Relaxed structures: P63/mmc Ta2GaC(0001) on Cmcm V2B3(010)

8 cells of Ta2GaC(0001) on 7 of V2B3(010), with [11-20] along [100]; the film is strained by −2.5% and −3.2% in the plane and +2.5% along its normal. The learned potential PET-MAD placed the film on the substrate, for up to three pairs of terminations. DFT then relaxed up to 6 Å on each side of the interface, with the rest of the substrate held and the rest of the film rigid, and the same atoms of each slab alone.

The interface (84 B, 16 C, 16 Ga, 32 Ta and 56 V atoms), relaxed in r2SCAN+rVV10:
204
Lattice="0 3.0202 0 -20.7768 0 0 0 0 44.8" pbc="T T F"
V -20.034 1.508 7.159
V -17.065 1.508 7.159
V -14.097 1.508 7.159
V -11.129 1.508 7.159
V -8.161 1.508 7.159
V -5.193 1.508 7.159
V -2.225 1.508 7.159
B -18.548 3.015 7.67
B -15.58 3.015 7.67
B -12.612 3.015 7.67
B -9.644 3.015 7.67
B -6.676 3.015 7.67
B -3.708 3.015 7.67
B -0.739 3.015 7.67
B -20.034 3.02 8.639
B -17.066 3.02 8.639
B -14.098 3.02 8.639
B -11.13 3.02 8.639
B -8.162 3.02 8.639
B -5.193 3.02 8.639
B -2.225 3.02 8.639
V -18.551 1.511 9.545
V -15.583 1.511 9.545
V -12.614 1.511 9.545
V -9.646 1.511 9.545
V -6.678 1.511 9.545
V -3.71 1.511 9.545
V -0.742 1.511 9.545
B -20.035 3.019 10.371
B -17.067 3.019 10.371
B -14.099 3.019 10.371
B -11.13 3.019 10.371
B -8.162 3.019 10.371
B -5.194 3.019 10.371
B -2.226 3.019 10.371
B -18.551 0 11.229
B -15.583 0 11.229
B -12.615 0 11.229
B -9.646 0 11.229
B -6.678 0 11.229
B -3.71 0 11.229
B -0.742 0 11.229
V -20.035 1.51 12.09
V -17.067 1.51 12.09
V -14.099 1.51 12.09
V -11.13 1.51 12.09
V -8.162 1.51 12.09
V -5.194 1.51 12.09
V -2.226 1.51 12.09
B -18.551 0 12.953
B -15.583 0 12.953
B -12.615 0 12.953
B -9.646 0 12.953
B -6.678 0 12.953
B -3.71 0 12.953
B -0.742 0 12.953
B -20.035 0 13.893
B -17.067 0 13.893
B -14.099 0 13.893
B -11.13 0 13.893
B -8.162 0 13.893
B -5.194 0 13.893
B -2.226 0 13.893
V -18.551 1.51 14.556
V -15.583 1.51 14.556
V -12.615 1.51 14.556
V -9.646 1.51 14.556
V -6.678 1.51 14.556
V -3.71 1.51 14.556
V -0.742 1.51 14.556
V -20.035 0 16.2
V -17.067 0 16.2
V -14.099 0 16.2
V -11.13 0 16.2
V -8.162 0 16.2
V -5.194 0 16.2
V -2.226 0 16.2
B -18.551 1.51 16.863
B -15.583 1.51 16.863
B -12.615 1.51 16.863
B -9.646 1.51 16.863
B -6.678 1.51 16.863
B -3.71 1.51 16.863
B -0.742 1.51 16.863
B -20.035 1.51 17.803
B -17.067 1.51 17.803
B -14.099 1.51 17.803
B -11.13 1.51 17.803
B -8.162 1.51 17.803
B -5.194 1.51 17.803
B -2.226 1.51 17.803
V -18.551 0 18.666
V -15.583 0 18.666
V -12.615 0 18.666
V -9.646 0 18.666
V -6.678 0 18.666
V -3.71 0 18.666
V -0.742 0 18.666
B -20.031 1.508 19.515
B -17.067 1.509 19.513
B -14.103 1.507 19.518
B -11.133 1.507 19.531
B -8.162 1.513 19.543
B -5.194 1.513 19.541
B -2.223 1.509 19.527
B -18.545 1.508 20.371
B -15.589 1.506 20.373
B -12.626 1.506 20.386
B -9.655 1.511 20.411
B -6.677 1.518 20.426
B -3.699 1.512 20.404
B -0.73 1.506 20.381
V -20.017 3.016 21.218
V -17.068 3.017 21.219
V -14.118 3.015 21.225
V -11.154 3.01 21.248
V -2.201 3.017 21.237
V -8.172 0.012 21.271
V -5.179 0.008 21.264
B -18.534 1.502 22.093
B -15.606 1.505 22.096
B -12.661 1.502 22.114
B -3.664 1.495 22.146
B -0.696 1.51 22.108
B -9.682 1.495 22.156
B -6.673 1.552 22.187
B -19.982 1.509 23.047
B -17.071 1.497 23.051
B -14.158 1.507 23.053
B -11.211 1.492 23.086
B -8.198 1.528 23.102
B -5.139 1.522 23.091
B -2.142 1.501 23.075
V -15.632 0.005 23.645
V -18.522 2.996 23.642
V -0.644 0.018 23.656
V -12.726 3.004 23.663
V -9.755 2.986 23.717
V -3.594 2.973 23.701
V -6.654 0.109 23.752
Ta -19.742 0.788 25.827
Ta -14.357 0.787 25.842
Ta -17.048 2.152 25.808
Ta -11.706 2.157 25.902
Ta -1.619 2.165 25.884
Ta -9.139 0.736 26.081
Ta -4.192 0.754 26.052
Ta -6.683 2.209 26.128
C -17.922 0.687 27.107
C -20.56 2.256 27.134
C -15.277 2.252 27.121
C -12.65 0.686 27.181
C -2.377 0.688 27.221
C -10.066 2.235 27.304
C -7.493 0.699 27.422
C -4.942 2.247 27.361
Ta -16.154 0.715 28.416
Ta -0.576 0.719 28.449
Ta -18.755 2.223 28.416
Ta -10.98 0.714 28.524
Ta -13.559 2.219 28.451
Ta -3.16 2.22 28.532
Ta -5.759 0.721 28.619
Ta -8.383 2.215 28.617
Ga -19.623 0.712 30.716
Ga -14.429 0.712 30.716
Ga -9.235 0.712 30.716
Ga -4.04 0.712 30.716
Ga -17.026 2.222 30.716
Ga -11.832 2.222 30.716
Ga -6.638 2.222 30.716
Ga -1.443 2.222 30.716
Ta -16.169 0.714 32.906
Ta -10.975 0.714 32.906
Ta -5.78 0.714 32.906
Ta -0.586 0.714 32.906
Ta -18.766 2.224 32.906
Ta -13.572 2.224 32.906
Ta -8.377 2.224 32.906
Ta -3.183 2.224 32.906
C -17.9 0.713 34.202
C -12.706 0.713 34.202
C -7.512 0.713 34.202
C -2.317 0.713 34.202
C -20.497 2.223 34.202
C -15.303 2.223 34.202
C -10.109 2.223 34.202
C -4.915 2.223 34.202
Ta -19.634 0.715 35.482
Ta -14.44 0.715 35.482
Ta -9.245 0.715 35.482
Ta -4.051 0.715 35.482
Ta -17.037 2.225 35.482
Ta -11.842 2.225 35.482
Ta -6.648 2.225 35.482
Ta -1.454 2.225 35.482
Ga -16.165 0.713 37.671
Ga -10.97 0.713 37.671
Ga -5.776 0.713 37.671
Ga -0.582 0.713 37.671
Ga -18.762 2.223 37.671
Ga -13.567 2.223 37.671
Ga -8.373 2.223 37.671
Ga -3.179 2.223 37.671

The strained slab of P63/mmc Ta2GaC(0001) alone (16 C, 16 Ga and 32 Ta atoms), relaxed in r2SCAN+rVV10:
64
Lattice="0 3.0202 0 -20.7768 0 0 0 0 25.6" pbc="T T F"
Ta -19.639 0.7 6.987
Ta -14.444 0.7 6.987
Ta -9.25 0.7 6.987
Ta -4.056 0.7 6.987
Ta -17.041 2.21 6.987
Ta -11.847 2.21 6.987
Ta -6.653 2.21 6.987
Ta -1.459 2.21 6.987
C -17.898 0.7 8.222
C -12.704 0.7 8.222
C -7.51 0.7 8.222
C -2.316 0.7 8.222
C -20.495 2.21 8.222
C -15.301 2.21 8.222
C -10.107 2.21 8.222
C -4.913 2.21 8.222
Ta -16.158 0.7 9.503
Ta -10.964 0.7 9.503
Ta -5.77 0.7 9.503
Ta -0.576 0.7 9.503
Ta -18.755 2.21 9.503
Ta -13.561 2.21 9.503
Ta -8.367 2.21 9.503
Ta -3.173 2.21 9.503
Ga -19.623 0.7 11.709
Ga -14.429 0.7 11.709
Ga -9.235 0.7 11.709
Ga -4.04 0.7 11.709
Ga -17.026 2.21 11.709
Ga -11.832 2.21 11.709
Ga -6.638 2.21 11.709
Ga -1.443 2.21 11.709
Ta -16.169 0.701 13.899
Ta -10.975 0.701 13.899
Ta -5.78 0.701 13.899
Ta -0.586 0.701 13.899
Ta -18.766 2.212 13.899
Ta -13.572 2.212 13.899
Ta -8.377 2.212 13.899
Ta -3.183 2.212 13.899
C -17.9 0.701 15.195
C -12.706 0.701 15.195
C -7.512 0.701 15.195
C -2.317 0.701 15.195
C -20.497 2.211 15.195
C -15.303 2.211 15.195
C -10.109 2.211 15.195
C -4.915 2.211 15.195
Ta -19.634 0.703 16.475
Ta -14.44 0.703 16.475
Ta -9.245 0.703 16.475
Ta -4.051 0.703 16.475
Ta -17.037 2.213 16.475
Ta -11.842 2.213 16.475
Ta -6.648 2.213 16.475
Ta -1.454 2.213 16.475
Ga -16.165 0.7 18.664
Ga -10.97 0.7 18.664
Ga -5.776 0.7 18.664
Ga -0.582 0.7 18.664
Ga -18.762 2.21 18.664
Ga -13.567 2.21 18.664
Ga -8.373 2.21 18.664
Ga -3.179 2.21 18.664
